Relaxed structures from a DFT study of these cases:
- tris(dimethylamino)(methyl)silane adsorbed on amorphous Al2O3 with 7.2 OH per nm²
- the reaction O-H* + SiMe(NMe2)3 → O-SiMe(NMe2)2* + HNMe2 (SiMe(NMe2)3 = tris(dimethylamino)(methyl)silane) on amorphous Al2O3 with 7.2 OH per nm²
- the reaction SiMe(NMe2)3 → SiMe(NMe2)2* + NMe2* (SiMe(NMe2)3 = tris(dimethylamino)(methyl)silane) on amorphous Al2O3 with 7.2 OH per nm²

They can include metastable forms and reference structures, such as a clean host or a free molecule. Learned potentials proposed many of the starting structures, and made any amorphous part.

A slab (Al36C7H35N3O61Si), relaxed in r2SCAN+rVV10 with the first 52 atoms held:
143
Lattice="10.3634 0 0 -0.0736 10.699 0 0 0 32.5" pbc="T T F"
H 0.559 4.656 6
H 9.607 0.713 6.198
H 5.632 10.403 6.731
O 0.467 5.129 6.828
O 9.748 10.666 6.761
H 9.216 6.821 7.071
O 5.081 10.394 7.52
H 5.85 3.325 7.611
H 1.074 0.032 7.696
O 8.667 6.339 7.703
O 9.895 2.857 7.856
O 7.309 9.059 7.923
O 7.394 1.112 8.008
O 5.21 2.731 8.013
O 2.407 3.369 8.13
Al 9.449 4.684 8.081
Al 1.776 5.05 8.104
O 2.843 6.349 8.106
Al 8.641 10.293 8.097
O 1.708 0.529 8.281
Al 1.059 2.227 8.485
Al 5.694 1.061 8.626
O 7.882 4.029 8.639
O 9.609 8.793 8.656
Al 8.473 2.212 8.85
Al 5.698 9.097 8.78
Al 8.071 7.672 8.858
O 3.776 9.044 9.201
Al 3.864 3.176 9.336
O 0.419 4.942 9.326
O 9.387 0.712 9.424
Al 3.141 7.388 9.432
O 4.031 1.361 9.509
O 6.329 7.542 9.528
Al 2.936 10.63 9.5
O 5.972 10.427 9.972
Al 6.879 4.149 10.114
O 0.801 2.328 10.245
O 5.134 4.168 10.174
Al 10.305 8.272 10.16
O 1.593 7.613 10.329
O 9.011 7.104 10.36
O 7.605 2.534 10.503
O 2.728 4.054 10.619
Al 0.226 0.58 10.739
O 4.096 6.629 10.674
Al 0.954 4.024 10.782
O 1.936 10.629 10.955
O 7.274 5.504 11.122
Al 5.875 6.843 11.183
O 9.971 9.604 11.252
Al 4.009 4.947 11.604
Al 5.908 10.123 11.644
Al 8.891 5.939 11.708
O 10.034 4.534 11.943
Al 8.042 1.826 12.083
Al 1.992 7.263 12.078
O 9.759 1.326 12.22
O 6.369 8.44 12.203
O 4.402 10.54 12.498
O 6.894 0.581 12.578
O 2.473 5.641 12.562
O 5.235 5.967 12.62
O 0.27 7.422 12.643
O 4.541 3.541 12.749
Al 2.566 10.396 12.684
Al 10.111 9.12 12.897
O 2.743 8.533 13.055
O 7.712 3.135 13.214
O 2.326 1.435 13.345
O 8.591 5.962 13.5
O 0.899 10.227 13.523
Al 0.431 1.213 13.71
Al 6.047 3.364 13.746
Al 3.516 2.601 13.848
Al 9.527 4.372 13.816
Al 7.061 8.443 13.884
Al 5.364 0.226 14.034
O 8.808 8.657 13.955
Al 2.234 5.34 14.304
Al 5.116 6.133 14.32
O 0.231 2.927 14.356
Al 9.923 6.994 14.409
O 5.127 1.917 14.518
O 0.513 5.481 14.519
H 1.132 3.279 14.685
O 2.648 3.747 14.807
O 6.623 9.959 14.772
O 6 4.694 14.912
O 3.461 6.566 14.861
O 6.435 7.152 14.896
Al 2.82 8.328 14.925
O 3.886 9.993 14.902
O 9.491 0.883 14.961
O 0.949 8.041 15.149
O 8.599 4.146 15.433
Al 7.517 5.628 15.526
Al 8.112 10.575 15.579
Al 9.138 2.488 15.846
O 8.888 6.803 15.928
H 0.648 8.577 15.894
H 3.849 10.117 15.864
H 6.659 1.745 16.196
O 7.572 1.459 16.299
H 8.695 7.71 16.254
O 3.032 8.609 16.683
O 8.743 9.422 16.712
H 4.778 5.023 16.993
H 6.409 3.522 17.126
H 5.034 6.768 17.107
H 5.914 8.496 17.116
O 10.016 2.614 17.329
H 2.627 7.973 17.274
N 6.764 5.551 17.505
C 5.29 5.81 17.547
H 8.273 9.084 17.494
H 0.039 1.825 17.709
C 6.896 4.112 17.898
H 7.94 3.81 17.981
C 6.064 8.818 18.145
H 6.238 9.899 18.121
H 9.925 6.956 18.223
H 9.687 5.223 18.257
H 4.928 5.783 18.58
N 7.237 8.173 18.737
H 5.134 8.648 18.702
H 6.383 3.93 18.846
C 9.434 6.153 18.773
Si 7.606 6.475 18.845
H 8.016 9.946 19.568
H 9.854 6.113 19.78
C 7.749 8.931 19.884
H 8.647 8.458 20.286
N 7.034 5.912 20.367
H 5.43 7.261 20.474
H 8.492 4.407 20.552
H 7.015 9.009 20.696
C 5.835 6.404 21.012
C 7.618 4.791 21.077
H 5.049 5.636 21.062
H 6.903 3.962 21.18
H 6.046 6.722 22.042
H 7.926 5.085 22.089

A slab (Al36C7H35N3O61Si), relaxed in r2SCAN+rVV10 with the first 52 atoms held:
143
Lattice="10.3634 0 0 -0.0736 10.699 0 0 0 32.5" pbc="T T F"
H 0.559 4.656 6
H 9.607 0.713 6.198
H 5.632 10.403 6.731
O 0.467 5.129 6.828
O 9.748 10.666 6.761
H 9.216 6.821 7.071
O 5.081 10.394 7.52
H 5.85 3.325 7.611
H 1.074 0.032 7.696
O 8.667 6.339 7.703
O 9.895 2.857 7.856
O 7.309 9.059 7.923
O 7.394 1.112 8.008
O 5.21 2.731 8.013
O 2.407 3.369 8.13
Al 9.449 4.684 8.081
Al 1.776 5.05 8.104
O 2.843 6.349 8.106
Al 8.641 10.293 8.097
O 1.708 0.529 8.281
Al 1.059 2.227 8.485
Al 5.694 1.061 8.626
O 7.882 4.029 8.639
O 9.609 8.793 8.656
Al 8.473 2.212 8.85
Al 5.698 9.097 8.78
Al 8.071 7.672 8.858
O 3.776 9.044 9.201
Al 3.864 3.176 9.336
O 0.419 4.942 9.326
O 9.387 0.712 9.424
Al 3.141 7.388 9.432
O 4.031 1.361 9.509
O 6.329 7.542 9.528
Al 2.936 10.63 9.5
O 5.972 10.427 9.972
Al 6.879 4.149 10.114
O 0.801 2.328 10.245
O 5.134 4.168 10.174
Al 10.305 8.272 10.16
O 1.593 7.613 10.329
O 9.011 7.104 10.36
O 7.605 2.534 10.503
O 2.728 4.054 10.619
Al 0.226 0.58 10.739
O 4.096 6.629 10.674
Al 0.954 4.024 10.782
O 1.936 10.629 10.955
O 7.274 5.504 11.122
Al 5.875 6.843 11.183
O 9.971 9.604 11.252
Al 4.009 4.947 11.604
Al 5.88 10.121 11.643
Al 8.892 5.936 11.701
O 10.053 4.547 11.95
Al 8.009 1.815 12.09
Al 1.987 7.265 12.08
O 9.737 1.324 12.208
O 6.369 8.455 12.206
O 4.382 10.535 12.505
O 6.877 0.556 12.579
O 2.475 5.647 12.564
O 5.235 5.972 12.619
O 0.266 7.416 12.657
Al 2.547 10.393 12.689
O 4.512 3.568 12.77
Al 10.09 9.117 12.896
O 2.731 8.53 13.061
O 7.627 3.123 13.179
O 2.303 1.42 13.327
O 8.61 5.923 13.51
O 0.872 10.22 13.534
Al 0.381 1.195 13.713
Al 3.489 2.582 13.823
Al 6.009 3.333 13.787
Al 9.668 4.357 13.802
Al 7.067 8.527 13.892
Al 5.346 0.236 14.045
O 8.817 8.594 13.956
O 0.301 2.911 14.322
Al 2.265 5.35 14.304
Al 5.134 6.148 14.322
O 5.064 1.912 14.502
O 0.546 5.507 14.533
Al 9.952 7.035 14.454
H 1.244 3.244 14.633
O 2.618 3.732 14.792
O 6.489 7.154 14.813
O 6.631 10.021 14.809
O 9.383 0.923 14.925
O 6.047 4.72 14.916
O 3.492 6.558 14.874
Al 2.845 8.325 14.929
O 3.887 9.964 14.908
Al 7.645 5.625 15.094
O 0.981 8.037 15.17
O 8.661 4.137 15.335
Al 8.087 0.022 15.731
Al 9.185 2.516 15.869
O 8.854 6.736 15.949
H 3.904 10.05 15.877
H 0.843 8.335 16.077
H 8.56 7.584 16.341
O 7.682 1.614 16.492
O 2.998 8.562 16.7
O 8.457 9.434 16.819
H 3.023 1.275 16.877
H 4.211 3.632 16.941
H 5.438 0.002 17.017
O 10.243 2.549 17.239
H 0.59 3.191 17.25
H 3.049 7.777 17.246
H 7.226 1.916 17.34
H 4.51 5.323 17.376
H 2.892 4.628 17.567
H 8.994 9.656 17.581
C 3.966 4.409 17.664
H 6.658 4.494 17.762
C 3.113 1.251 17.975
C 5.244 0.107 18.094
H 8.335 4.056 18.153
H 2.628 0.33 18.319
N 4.498 1.308 18.4
H 2.555 2.1 18.366
H 4.629 9.908 18.411
C 7.309 4.071 18.53
H 6.221 0.107 18.58
N 6.884 2.699 18.849
N 4.296 3.998 19.012
H 8.852 2.041 19.189
Si 5.175 2.566 19.336
H 7.282 4.734 19.407
C 7.892 2.067 19.712
H 4.665 5.938 19.772
H 7.601 1.045 19.959
C 4.056 5.046 19.979
H 3.003 5.358 19.959
H 8.028 2.612 20.657
H 4.284 4.709 20.99
C 5.131 2.236 21.174
H 5.53 1.241 21.382
H 4.101 2.253 21.536
H 5.713 2.948 21.765

A slab (Al36C7H35N3O61Si), relaxed in r2SCAN+rVV10 with the first 52 atoms held:
143
Lattice="10.3634 0 0 -0.0736 10.699 0 0 0 32.5" pbc="T T F"
H 0.559 4.656 6
H 9.607 0.713 6.198
H 5.632 10.403 6.731
O 0.467 5.129 6.828
O 9.748 10.666 6.761
H 9.216 6.821 7.071
O 5.081 10.394 7.52
H 5.85 3.325 7.611
H 1.074 0.032 7.696
O 8.667 6.339 7.703
O 9.895 2.857 7.856
O 7.309 9.059 7.923
O 7.394 1.112 8.008
O 5.21 2.731 8.013
O 2.407 3.369 8.13
Al 9.449 4.684 8.081
Al 1.776 5.05 8.104
O 2.843 6.349 8.106
Al 8.641 10.293 8.097
O 1.708 0.529 8.281
Al 1.059 2.227 8.485
Al 5.694 1.061 8.626
O 7.882 4.029 8.639
O 9.609 8.793 8.656
Al 8.473 2.212 8.85
Al 5.698 9.097 8.78
Al 8.071 7.672 8.858
O 3.776 9.044 9.201
Al 3.864 3.176 9.336
O 0.419 4.942 9.326
O 9.387 0.712 9.424
Al 3.141 7.388 9.432
O 4.031 1.361 9.509
O 6.329 7.542 9.528
Al 2.936 10.63 9.5
O 5.972 10.427 9.972
Al 6.879 4.149 10.114
O 0.801 2.328 10.245
O 5.134 4.168 10.174
Al 10.305 8.272 10.16
O 1.593 7.613 10.329
O 9.011 7.104 10.36
O 7.605 2.534 10.503
O 2.728 4.054 10.619
Al 0.226 0.58 10.739
O 4.096 6.629 10.674
Al 0.954 4.024 10.782
O 1.936 10.629 10.955
O 7.274 5.504 11.122
Al 5.875 6.843 11.183
O 9.971 9.604 11.252
Al 4.009 4.947 11.604
Al 5.886 10.119 11.64
Al 8.893 5.929 11.699
O 10.056 4.549 11.951
Al 8.016 1.814 12.087
Al 1.993 7.27 12.083
O 9.74 1.319 12.217
O 6.373 8.448 12.191
O 4.388 10.532 12.495
O 6.886 0.551 12.579
O 2.48 5.652 12.571
O 5.233 5.975 12.617
O 0.275 7.425 12.669
Al 2.55 10.402 12.693
O 4.522 3.564 12.754
Al 10.096 9.127 12.897
O 2.731 8.539 13.065
O 7.642 3.12 13.181
O 2.315 1.426 13.329
O 8.62 5.922 13.513
O 0.869 10.233 13.548
Al 0.386 1.214 13.728
Al 3.498 2.594 13.822
Al 6.017 3.332 13.768
Al 9.678 4.351 13.816
Al 7.066 8.506 13.869
Al 5.348 0.236 14.033
O 8.815 8.612 13.953
O 0.33 2.928 14.296
Al 2.273 5.356 14.315
Al 5.134 6.145 14.319
O 5.075 1.913 14.487
O 0.552 5.509 14.545
Al 9.966 7.037 14.455
H 1.244 3.25 14.641
O 2.67 3.755 14.81
O 6.493 7.148 14.808
O 6.611 9.983 14.786
O 6.061 4.721 14.887
O 3.5 6.574 14.878
Al 2.855 8.337 14.934
O 3.878 9.985 14.897
O 9.382 0.961 14.959
Al 7.646 5.634 15.086
O 0.993 8.041 15.18
O 8.648 4.134 15.353
Al 8.015 10.673 15.662
Al 9.04 2.503 15.933
O 8.862 6.741 15.941
H 3.869 10.124 15.858
H 0.862 8.308 16.098
H 8.577 7.591 16.335
O 7.519 1.535 16.391
H 3.507 1.543 16.513
O 3.018 8.578 16.709
H 4.317 4.569 16.811
O 8.513 9.424 16.772
H 6.809 1.644 17.092
O 10.048 2.518 17.333
H 3.102 7.793 17.251
H 5.79 3.782 17.367
H 2.998 0.16 17.511
C 3.081 1.25 17.476
H 2.066 1.659 17.52
H 9.116 9.676 17.474
H 0.065 3.352 17.608
C 4.946 4.389 17.692
H 5.145 10.222 17.91
H 5.332 5.359 18.039
H 2.372 4.675 18.244
H 6.838 10.357 18.39
N 5.815 1.459 18.549
C 5.825 10.691 18.625
N 4.204 3.725 18.746
Si 4.139 2.005 18.799
H 7.817 1.798 19.134
C 3.022 4.482 19.115
C 6.804 2.046 19.468
H 6.704 3.131 19.484
H 3.305 5.455 19.536
H 5.571 10.318 19.628
H 2.289 0.022 19.653
H 2.439 3.943 19.862
N 3.517 1.579 20.341
H 6.681 1.672 20.494
C 2.623 0.469 20.588
H 1.732 0.801 21.14
H 3.031 10.382 21.188
H 4.577 3.092 21.328
C 3.949 2.231 21.56
H 3.085 2.589 22.139
H 4.517 1.551 22.21

A slab (Al36C7H35N3O61Si), relaxed in r2SCAN+rVV10 with the first 52 atoms held:
143
Lattice="10.3634 0 0 -0.0736 10.699 0 0 0 32.5" pbc="T T F"
H 0.559 4.656 6
H 9.607 0.713 6.198
H 5.632 10.403 6.731
O 0.467 5.129 6.828
O 9.748 10.666 6.761
H 9.216 6.821 7.071
O 5.081 10.394 7.52
H 5.85 3.325 7.611
H 1.074 0.032 7.696
O 8.667 6.339 7.703
O 9.895 2.857 7.856
O 7.309 9.059 7.923
O 7.394 1.112 8.008
O 5.21 2.731 8.013
O 2.407 3.369 8.13
Al 9.449 4.684 8.081
Al 1.776 5.05 8.104
O 2.843 6.349 8.106
Al 8.641 10.293 8.097
O 1.708 0.529 8.281
Al 1.059 2.227 8.485
Al 5.694 1.061 8.626
O 7.882 4.029 8.639
O 9.609 8.793 8.656
Al 8.473 2.212 8.85
Al 5.698 9.097 8.78
Al 8.071 7.672 8.858
O 3.776 9.044 9.201
Al 3.864 3.176 9.336
O 0.419 4.942 9.326
O 9.387 0.712 9.424
Al 3.141 7.388 9.432
O 4.031 1.361 9.509
O 6.329 7.542 9.528
Al 2.936 10.63 9.5
O 5.972 10.427 9.972
Al 6.879 4.149 10.114
O 0.801 2.328 10.245
O 5.134 4.168 10.174
Al 10.305 8.272 10.16
O 1.593 7.613 10.329
O 9.011 7.104 10.36
O 7.605 2.534 10.503
O 2.728 4.054 10.619
Al 0.226 0.58 10.739
O 4.096 6.629 10.674
Al 0.954 4.024 10.782
O 1.936 10.629 10.955
O 7.274 5.504 11.122
Al 5.875 6.843 11.183
O 9.971 9.604 11.252
Al 4.009 4.947 11.604
Al 5.913 10.124 11.648
Al 8.891 5.939 11.708
O 10.034 4.537 11.944
Al 8.046 1.826 12.083
Al 1.982 7.266 12.082
O 9.765 1.337 12.2
O 6.376 8.436 12.203
O 4.407 10.531 12.51
O 6.904 0.577 12.582
O 2.464 5.642 12.56
O 5.231 5.967 12.62
O 0.259 7.431 12.654
Al 2.567 10.394 12.682
O 4.543 3.543 12.753
Al 10.105 9.13 12.902
O 2.737 8.532 13.063
O 7.717 3.142 13.207
O 2.33 1.44 13.332
O 8.595 5.973 13.499
O 0.899 10.235 13.52
Al 0.436 1.227 13.685
Al 3.521 2.597 13.847
Al 6.052 3.35 13.751
Al 9.518 4.372 13.816
Al 7.054 8.425 13.89
O 8.799 8.701 13.983
Al 5.36 0.213 14.053
O 0.245 2.938 14.342
Al 2.23 5.34 14.299
Al 5.112 6.121 14.32
Al 9.917 6.997 14.423
O 5.122 1.908 14.516
O 0.511 5.484 14.533
H 1.155 3.288 14.649
O 2.645 3.744 14.81
O 6.624 9.944 14.784
O 9.459 0.911 14.874
O 6 4.681 14.911
O 3.457 6.56 14.859
O 6.427 7.137 14.9
Al 2.816 8.323 14.937
O 3.89 9.979 14.921
O 0.938 8.047 15.158
O 8.592 4.131 15.436
Al 8.157 10.541 15.515
Al 7.5 5.61 15.552
Al 9.144 2.466 15.84
O 8.867 6.791 15.916
H 0.615 8.629 15.861
H 3.868 10.089 15.885
O 7.647 1.405 16.345
H 6.728 1.671 16.407
H 8.735 7.633 16.399
O 3.031 8.587 16.697
O 8.833 9.416 16.673
H 4.833 4.822 16.93
H 4.945 6.59 17.062
H 6.491 8.488 17.21
O 10.053 2.452 17.31
H 0.529 2.911 17.349
H 2.585 7.976 17.282
H 6.545 3.436 17.366
N 6.747 5.518 17.533
C 5.25 5.645 17.507
H 8.992 9.749 17.557
H 9.582 5.192 17.681
H 0.425 6.435 17.907
H 8.07 3.925 18.12
C 7.006 4.145 18.052
C 6.419 8.339 18.288
C 9.97 5.899 18.407
H 4.85 5.587 18.524
H 5.358 8.356 18.538
Si 7.257 6.76 18.785
H 6.887 9.196 18.775
N 8.963 6.839 18.858
H 6.542 4.018 19.034
H 0.034 5.34 19.254
H -0.052 8.406 19.261
C 9.523 7.826 19.762
H 8.759 8.523 20.112
N 6.695 6.307 20.349
H 4.849 7.314 20.296
H 9.973 7.358 20.65
H 8.435 5.205 20.753
C 5.413 6.638 20.936
H 4.8 5.741 21.106
C 7.475 5.44 21.212
H 6.955 4.493 21.414
H 5.547 7.129 21.909
H 7.666 5.921 22.18

A slab (Al36C7H35N3O61Si), relaxed in r2SCAN+rVV10 with the first 52 atoms held:
143
Lattice="10.3634 0 0 -0.0736 10.699 0 0 0 32.5" pbc="T T F"
H 0.559 4.656 6
H 9.607 0.713 6.198
H 5.632 10.403 6.731
O 0.467 5.129 6.828
O 9.748 10.666 6.761
H 9.216 6.821 7.071
O 5.081 10.394 7.52
H 5.85 3.325 7.611
H 1.074 0.032 7.696
O 8.667 6.339 7.703
O 9.895 2.857 7.856
O 7.309 9.059 7.923
O 7.394 1.112 8.008
O 5.21 2.731 8.013
O 2.407 3.369 8.13
Al 9.449 4.684 8.081
Al 1.776 5.05 8.104
O 2.843 6.349 8.106
Al 8.641 10.293 8.097
O 1.708 0.529 8.281
Al 1.059 2.227 8.485
Al 5.694 1.061 8.626
O 7.882 4.029 8.639
O 9.609 8.793 8.656
Al 8.473 2.212 8.85
Al 5.698 9.097 8.78
Al 8.071 7.672 8.858
O 3.776 9.044 9.201
Al 3.864 3.176 9.336
O 0.419 4.942 9.326
O 9.387 0.712 9.424
Al 3.141 7.388 9.432
O 4.031 1.361 9.509
O 6.329 7.542 9.528
Al 2.936 10.63 9.5
O 5.972 10.427 9.972
Al 6.879 4.149 10.114
O 0.801 2.328 10.245
O 5.134 4.168 10.174
Al 10.305 8.272 10.16
O 1.593 7.613 10.329
O 9.011 7.104 10.36
O 7.605 2.534 10.503
O 2.728 4.054 10.619
Al 0.226 0.58 10.739
O 4.096 6.629 10.674
Al 0.954 4.024 10.782
O 1.936 10.629 10.955
O 7.274 5.504 11.122
Al 5.875 6.843 11.183
O 9.971 9.604 11.252
Al 4.009 4.947 11.604
Al 5.891 10.123 11.644
Al 8.89 5.935 11.7
O 10.054 4.549 11.952
Al 8.021 1.814 12.085
Al 1.989 7.268 12.085
O 9.749 1.325 12.217
O 6.374 8.447 12.19
O 4.391 10.531 12.508
O 6.901 0.549 12.572
O 2.476 5.65 12.57
O 5.233 5.971 12.617
O 0.269 7.426 12.668
Al 2.554 10.392 12.689
O 4.515 3.563 12.765
Al 10.092 9.126 12.897
O 2.739 8.531 13.066
O 7.639 3.118 13.179
O 2.311 1.422 13.328
O 8.612 5.935 13.509
O 0.881 10.221 13.532
Al 0.407 1.202 13.719
Al 3.495 2.587 13.833
Al 6.015 3.326 13.774
Al 9.671 4.364 13.806
Al 7.063 8.502 13.87
O 8.814 8.623 13.967
Al 5.336 0.226 14.056
O 0.299 2.916 14.337
Al 2.265 5.354 14.313
Al 5.128 6.138 14.32
O 5.073 1.909 14.497
O 0.545 5.512 14.536
Al 9.959 7.041 14.463
H 1.24 3.25 14.66
O 2.624 3.738 14.793
O 6.486 7.144 14.806
O 6.618 9.986 14.781
O 6.047 4.713 14.898
O 3.495 6.562 14.881
Al 2.849 8.328 14.939
O 3.881 9.975 14.918
O 9.43 0.911 14.955
Al 7.637 5.631 15.092
O 0.987 8.04 15.183
O 8.648 4.144 15.331
Al 8.044 10.646 15.65
Al 9.142 2.515 15.853
O 8.852 6.741 15.945
H 3.884 10.056 15.89
H 0.878 8.288 16.11
O 7.59 1.561 16.311
H 8.563 7.585 16.35
H 2.964 1.358 16.593
O 2.998 8.575 16.708
O 8.457 9.415 16.802
H 6.952 1.778 16.993
H 5.293 0.58 17.243
H 5.679 3.521 17.246
O 10.057 2.584 17.309
H 3.158 7.811 17.262
H 1.93 4.529 17.376
H -0.008 3.455 17.575
H 3.619 4.986 17.566
H 8.97 9.656 17.574
C 2.8 1.432 17.68
H 6.075 5.166 17.747
H 1.999 2.15 17.835
H 2.448 0.447 18.02
H 7.266 3.881 17.992
C 6.187 4.1 18.019
C 2.66 4.949 18.088
C 5.037 0.812 18.29
H 2.346 5.98 18.312
N 4.017 1.832 18.356
H 4.64 10.561 18.74
H 5.944 1.138 18.807
N 5.631 3.813 19.32
N 2.766 4.176 19.306
Si 4.079 3.086 19.538
H 0.724 3.614 19.546
C 1.533 4.148 20.065
H 6.062 5.704 20.183
H 1.184 5.169 20.264
H 7.313 4.468 20.396
C 6.229 4.63 20.356
H 1.684 3.657 21.026
C 3.986 2.434 21.286
H 5.817 4.38 21.334
H 3.133 1.76 21.392
H 4.885 1.855 21.508
H 3.892 3.209 22.049

A slab (Al36C7H35N3O61Si), relaxed in r2SCAN+rVV10 with the first 52 atoms held:
143
Lattice="10.3634 0 0 -0.0736 10.699 0 0 0 32.5" pbc="T T F"
H 0.559 4.656 6
H 9.607 0.713 6.198
H 5.632 10.403 6.731
O 0.467 5.129 6.828
O 9.748 10.666 6.761
H 9.216 6.821 7.071
O 5.081 10.394 7.52
H 5.85 3.325 7.611
H 1.074 0.032 7.696
O 8.667 6.339 7.703
O 9.895 2.857 7.856
O 7.309 9.059 7.923
O 7.394 1.112 8.008
O 5.21 2.731 8.013
O 2.407 3.369 8.13
Al 9.449 4.684 8.081
Al 1.776 5.05 8.104
O 2.843 6.349 8.106
Al 8.641 10.293 8.097
O 1.708 0.529 8.281
Al 1.059 2.227 8.485
Al 5.694 1.061 8.626
O 7.882 4.029 8.639
O 9.609 8.793 8.656
Al 8.473 2.212 8.85
Al 5.698 9.097 8.78
Al 8.071 7.672 8.858
O 3.776 9.044 9.201
Al 3.864 3.176 9.336
O 0.419 4.942 9.326
O 9.387 0.712 9.424
Al 3.141 7.388 9.432
O 4.031 1.361 9.509
O 6.329 7.542 9.528
Al 2.936 10.63 9.5
O 5.972 10.427 9.972
Al 6.879 4.149 10.114
O 0.801 2.328 10.245
O 5.134 4.168 10.174
Al 10.305 8.272 10.16
O 1.593 7.613 10.329
O 9.011 7.104 10.36
O 7.605 2.534 10.503
O 2.728 4.054 10.619
Al 0.226 0.58 10.739
O 4.096 6.629 10.674
Al 0.954 4.024 10.782
O 1.936 10.629 10.955
O 7.274 5.504 11.122
Al 5.875 6.843 11.183
O 9.971 9.604 11.252
Al 4.009 4.947 11.604
Al 5.9 10.126 11.647
Al 8.89 5.938 11.713
O 10.033 4.529 11.946
Al 8.036 1.825 12.085
Al 1.99 7.262 12.076
O 9.756 1.331 12.207
O 6.371 8.446 12.207
O 4.4 10.537 12.509
O 6.889 0.579 12.583
O 2.469 5.64 12.558
O 5.233 5.975 12.617
O 0.265 7.413 12.643
Al 2.563 10.395 12.687
O 4.534 3.558 12.756
Al 10.107 9.114 12.897
O 2.736 8.531 13.057
O 7.705 3.139 13.208
O 2.312 1.437 13.329
O 8.587 5.946 13.511
O 0.89 10.225 13.531
Al 0.415 1.211 13.697
Al 3.509 2.594 13.833
Al 6.042 3.348 13.763
Al 9.52 4.352 13.813
Al 7.061 8.458 13.89
Al 5.372 0.234 14.048
O 8.81 8.642 13.956
Al 2.233 5.337 14.295
Al 5.121 6.135 14.315
O 0.243 2.915 14.37
Al 9.924 6.984 14.412
O 5.098 1.917 14.499
O 0.514 5.469 14.522
H 1.17 3.271 14.655
O 2.626 3.733 14.803
O 6.638 9.975 14.795
O 9.427 0.9 14.904
O 6.005 4.698 14.905
O 3.464 6.557 14.857
O 6.438 7.157 14.893
Al 2.824 8.322 14.927
O 3.891 9.983 14.906
O 0.953 8.03 15.153
O 8.603 4.125 15.429
Al 7.529 5.62 15.492
Al 8.131 10.563 15.617
Al 9.196 2.481 15.864
O 8.895 6.783 15.931
H 0.647 8.57 15.895
H 3.844 10.116 15.867
H 8.701 7.695 16.253
O 7.698 1.435 16.432
O 3.046 8.589 16.686
O 8.753 9.361 16.702
H 4.779 4.996 16.971
H 6.45 3.508 17.063
H 5.02 6.742 17.098
H 5.928 8.463 17.101
H 7.178 1.568 17.222
O 10.102 2.542 17.338
H 2.599 7.98 17.274
H 0.55 3.05 17.355
N 6.758 5.534 17.492
C 5.283 5.783 17.532
H 8.31 9.065 17.514
C 6.9 4.093 17.864
H 7.949 3.816 17.974
C 6.059 8.789 18.131
H 6.236 9.871 18.103
H 9.672 5.255 18.181
H 9.91 6.984 18.284
H 4.92 5.746 18.564
H 5.118 8.631 18.672
H 6.367 3.89 18.798
C 9.42 6.14 18.769
Si 7.589 6.449 18.839
N 7.216 8.144 18.75
H 8 9.906 19.6
H 9.835 6.024 19.772
C 7.704 8.897 19.909
H 8.581 8.412 20.341
N 7.014 5.87 20.356
H 8.468 4.36 20.537
H 5.409 7.219 20.462
H 6.946 8.99 20.697
C 5.816 6.363 21.001
C 7.593 4.744 21.06
H 5.032 5.594 21.053
H 6.876 3.916 21.157
H 6.028 6.682 22.031
H 7.9 5.03 22.076

A slab (Al36H14O61), relaxed in r2SCAN+rVV10 with the first 52 atoms held:
111
Lattice="10.3634 0 0 -0.0736 10.699 0 0 0 32.5" pbc="T T F"
H 0.559 4.656 6
H 9.607 0.713 6.198
H 5.632 10.403 6.731
O 0.467 5.129 6.828
O 9.748 10.666 6.761
H 9.216 6.821 7.071
O 5.081 10.394 7.52
H 5.85 3.325 7.611
H 1.074 0.032 7.696
O 8.667 6.339 7.703
O 9.895 2.857 7.856
O 7.309 9.059 7.923
O 7.394 1.112 8.008
O 5.21 2.731 8.013
O 2.407 3.369 8.13
Al 9.449 4.684 8.081
Al 1.776 5.05 8.104
O 2.843 6.349 8.106
Al 8.641 10.293 8.097
O 1.708 0.529 8.281
Al 1.059 2.227 8.485
Al 5.694 1.061 8.626
O 7.882 4.029 8.639
O 9.609 8.793 8.656
Al 8.473 2.212 8.85
Al 5.698 9.097 8.78
Al 8.071 7.672 8.858
O 3.776 9.044 9.201
Al 3.864 3.176 9.336
O 0.419 4.942 9.326
O 9.387 0.712 9.424
Al 3.141 7.388 9.432
O 4.031 1.361 9.509
O 6.329 7.542 9.528
Al 2.936 10.63 9.5
O 5.972 10.427 9.972
Al 6.879 4.149 10.114
O 0.801 2.328 10.245
O 5.134 4.168 10.174
Al 10.305 8.272 10.16
O 1.593 7.613 10.329
O 9.011 7.104 10.36
O 7.605 2.534 10.503
O 2.728 4.054 10.619
Al 0.226 0.58 10.739
O 4.096 6.629 10.674
Al 0.954 4.024 10.782
O 1.936 10.629 10.955
O 7.274 5.504 11.122
Al 5.875 6.843 11.183
O 9.971 9.604 11.252
Al 4.009 4.947 11.604
Al 5.89 10.12 11.641
Al 8.893 5.934 11.701
O 10.054 4.546 11.951
Al 8.015 1.819 12.087
Al 1.986 7.265 12.084
O 9.743 1.326 12.215
O 6.375 8.449 12.192
O 4.39 10.533 12.497
O 6.889 0.554 12.576
O 2.48 5.65 12.573
O 5.233 5.973 12.623
O 0.261 7.419 12.658
Al 2.555 10.393 12.686
O 4.518 3.565 12.763
Al 10.097 9.122 12.897
O 2.731 8.533 13.064
O 7.633 3.125 13.176
O 2.314 1.424 13.324
O 8.609 5.927 13.511
O 0.881 10.225 13.53
Al 0.407 1.207 13.708
Al 3.497 2.588 13.827
Al 6.014 3.337 13.777
Al 9.674 4.361 13.809
Al 7.063 8.505 13.874
Al 5.351 0.236 14.037
O 8.815 8.626 13.967
O 0.307 2.917 14.332
Al 2.266 5.355 14.319
Al 5.124 6.145 14.328
O 5.076 1.913 14.498
O 0.547 5.514 14.526
Al 9.953 7.035 14.459
H 1.247 3.255 14.66
O 2.628 3.737 14.791
O 6.487 7.146 14.808
O 6.626 9.996 14.783
O 6.042 4.715 14.918
O 3.487 6.576 14.887
Al 2.837 8.34 14.936
O 3.896 9.983 14.902
O 9.439 0.915 14.955
Al 7.641 5.623 15.096
O 0.97 8.046 15.168
O 8.653 4.13 15.34
Al 8.055 10.652 15.646
Al 9.192 2.521 15.872
O 8.85 6.736 15.939
H 3.894 10.064 15.873
H 0.793 8.418 16.041
O 7.62 1.56 16.349
H 8.566 7.579 16.347
O 2.973 8.661 16.691
O 8.506 9.409 16.776
H 6.901 1.821 16.923
O 10.16 2.652 17.277
H 2.907 7.941 17.316
H 0.36 1.953 17.6
H 8.806 9.634 17.656
